Relaxed structures: Pm-3m LaAlO3(110) on I-42d ZnGeP2(110)

2 cells of LaAlO3(110) on 1 of ZnGeP2(110), with [1-1-1] along [1-11]; the film is strained by +1.8% and +0.0% in the plane and −0.4% along its normal. The learned potential PET-MAD placed the film on the substrate, for up to three pairs of terminations. DFT then relaxed up to 6 Å on each side of the interface, with the rest of the substrate held and the rest of the film rigid, and the same atoms of each slab alone.

The interface (14 Al, 12 Ge, 14 La, 42 O, 24 P and 12 Zn atoms), relaxed in r2SCAN+rVV10:
118
Lattice="6.5786 0 0 -2.093 6.2368 0 0 0 56" pbc="T T F"
P 3.183 2.4 7.423
P -1.108 5.587 7.66
Ge 3.02 0.316 8.147
Zn 5.2 3.268 8.127
Ge 6.547 0.007 9.65
Zn 2.287 3.079 9.559
P 0.045 2.339 9.71
P 2.269 5.442 9.652
P 3.331 2.358 11.593
Ge -1.044 3.129 11.607
P -1.039 5.459 11.584
Zn 1.181 6.234 11.613
Zn 0 0 13.519
P 0.047 2.352 13.503
Ge 2.243 3.118 13.519
P 2.271 5.444 13.536
Ge 3.289 0 15.44
P 3.317 2.326 15.424
Zn -1.046 3.118 15.44
P -1 5.47 15.456
P 2.29 5.47 17.344
Ge 0 0 17.361
P 0.028 2.326 17.377
Zn 2.243 3.118 17.361
Zn 3.289 0 19.281
P 3.336 2.352 19.297
Ge -1.046 3.118 19.281
P -1.018 5.444 19.265
Zn 0 0 21.202
P 0.047 2.352 21.186
Ge 2.243 3.118 21.202
P 2.271 5.444 21.218
Ge 3.289 0 23.122
P 3.317 2.326 23.106
Zn -1.046 3.118 23.122
P -1 5.47 23.139
Ge 6.577 0.002 25.039
Zn 2.241 3.122 25.044
P 2.287 5.475 25.033
P 0.027 2.328 25.054
P -1.002 5.445 26.931
P 3.339 2.338 26.982
Ge -1.046 3.118 26.962
Zn 1.224 6.218 26.997
Ge 2.194 3.244 28.779
Zn 4.409 6.217 28.79
P -0.006 2.397 28.908
P 2.162 5.521 29.009
O 2.94 2.582 30.385
O -1.274 5.606 30.545
La 2.85 0.251 31.51
La 5.155 3.376 31.503
Al 6.312 0.13 31.782
O 0.765 1.783 31.788
Al 1.97 3.289 31.785
O 3.073 4.834 31.87
O 5.014 1.067 32.674
O 0.675 4.221 32.677
O 2.913 2.544 33.102
O -1.412 5.751 33.178
O 3.025 0.147 34.314
La 0.826 1.729 34.325
Al 4.109 1.726 34.254
O 5.254 3.276 34.264
La 3.08 4.843 34.333
Al -0.228 4.861 34.276
O 5.271 0.91 35.522
O 0.921 4.016 35.526
O 3.098 2.471 35.681
O -1.236 5.568 35.712
La 3 0.167 36.95
Al 6.288 0.167 36.949
O 0.832 1.725 36.949
Al 1.952 3.285 36.949
La 5.243 3.285 36.95
O 3.075 4.844 36.949
O 5.205 0.946 38.28
O 3.035 2.506 38.279
O 0.869 4.065 38.28
O -1.3 5.624 38.279
O 3 0.166 39.608
La 0.832 1.726 39.608
Al 4.12 1.726 39.608
O 5.243 3.285 39.608
Al -0.216 4.844 39.608
La 3.075 4.845 39.608
O 5.203 0.947 40.937
O 3.037 2.506 40.938
O 0.868 4.065 40.937
O -1.299 5.624 40.938
La 3 0.167 42.267
Al 6.288 0.167 42.267
O 0.832 1.725 42.267
Al 1.952 3.285 42.267
La 5.243 3.285 42.267
O 3.075 4.844 42.267
O 3.1 2.457 43.509
O -1.235 5.576 43.509
O 5.256 0.91 43.66
O 0.92 4.029 43.66
O 3.017 0.152 44.929
La 0.812 1.747 44.906
Al 4.122 1.725 44.928
O 5.259 3.271 44.929
Al -0.214 4.843 44.928
La 3.055 4.865 44.906
O 2.934 2.579 46.054
O -1.401 5.697 46.054
O 5.133 0.996 46.427
O 0.798 4.115 46.427
Al 6.406 0.083 47.503
Al 2.071 3.201 47.503
La 2.928 0.223 47.642
O 0.737 1.793 47.64
La 5.171 3.341 47.642
O 2.979 4.912 47.64
O 3.276 2.333 48.587
O -1.06 5.451 48.587

The strained slab of Pm-3m LaAlO3(110) alone (14 Al, 14 La and 42 O atoms), relaxed in r2SCAN+rVV10:
70
Lattice="6.5786 0 0 -2.093 6.2368 0 0 0 32" pbc="T T F"
O 3.269 2.337 7.02
O -1.067 5.455 7.02
La 2.939 0.208 7.939
La 5.183 3.326 7.939
O 0.736 1.793 7.967
O 2.979 4.911 7.968
Al 6.41 0.078 8.1
Al 2.074 3.197 8.1
O 5.126 1.002 9.151
O 0.79 4.12 9.151
O 2.924 2.585 9.555
O -1.411 5.704 9.555
O 3.022 0.149 10.661
La 0.812 1.738 10.695
Al 4.123 1.723 10.669
O 5.264 3.268 10.66
Al -0.213 4.842 10.669
La 3.055 4.857 10.694
O 5.267 0.901 11.929
O 0.93 4.019 11.929
O 3.111 2.451 12.095
O -1.225 5.569 12.095
La 3.003 0.164 13.341
Al 6.29 0.164 13.341
O 0.835 1.722 13.341
Al 1.954 3.282 13.341
La 5.245 3.282 13.341
O 3.077 4.84 13.341
O 5.207 0.943 14.671
O 3.038 2.503 14.67
O 0.872 4.061 14.671
O -1.298 5.621 14.67
O 3.002 0.163 15.999
La 0.835 1.723 16
Al 4.122 1.723 15.999
O 5.245 3.281 15.999
Al -0.213 4.841 15.999
La 3.078 4.841 16
O 5.206 0.944 17.329
O 3.04 2.502 17.33
O 0.87 4.062 17.329
O -1.296 5.621 17.33
La 3.003 0.164 18.659
Al 6.29 0.164 18.658
O 0.835 1.722 18.658
Al 1.954 3.282 18.658
La 5.245 3.282 18.659
O 3.077 4.84 18.658
O 3.103 2.454 19.901
O -1.233 5.572 19.901
O 5.258 0.907 20.051
O 0.922 4.025 20.051
O 3.019 0.149 21.32
La 0.814 1.744 21.297
Al 4.124 1.722 21.32
O 5.262 3.268 21.32
Al -0.212 4.84 21.32
La 3.057 4.862 21.297
O 2.937 2.576 22.445
O -1.399 5.694 22.445
O 5.136 0.993 22.818
O 0.8 4.111 22.818
Al 6.409 0.08 23.894
Al 2.073 3.198 23.894
La 2.93 0.22 24.034
O 0.739 1.79 24.031
La 5.173 3.338 24.034
O 2.982 4.908 24.031
O 3.279 2.329 24.979
O -1.057 5.448 24.979
